Relaxed crystal structures

Be2Ge2AsP3 (Pc), relaxed in r2SCAN:
{"group": "Pc", "cell": {"a": 7.409, "b": 7.409, "c": 6.427, "beta": 125.17}, "sites": [["Be", "2a", 0.9935, 0.8658, 0], ["Be", "2a", 0.4991, 0.3757, -0.0043], ["Ge", "2a", 0.5073, 0.875, 0.0034], ["Ge", "2a", -0.0017, 0.3801, -0.0079], ["As", "2a", 0.1095, 0.8887, 0.7489], ["P", "2a", 0.6373, 0.8605, 0.748], ["P", "2a", 0.1377, 0.3645, 0.7476], ["P", "2a", 0.6132, 0.3886, 0.7468]]}

Be2Ge2AsP3 (Pc), relaxed in r2SCAN:
{"group": "Pn", "cell": {"a": 7.382, "b": 6.396, "c": 6.106, "beta": 90.03}, "sites": [["Be", "2a", 0.125, 0.8371, 0.991], ["Be", "2a", 0.3672, 0.3393, 0.0081], ["Ge", "2a", 0.6251, 0.8257, 0.0075], ["Ge", "2a", 0.8793, 0.3365, 0.0069], ["As", "2a", 0.1093, 0.824, 0.3618], ["P", "2a", 0.3868, 0.326, 0.3649], ["P", "2a", 0.6376, 0.8382, 0.391], ["P", "2a", 0.8618, 0.3413, 0.3904]]}
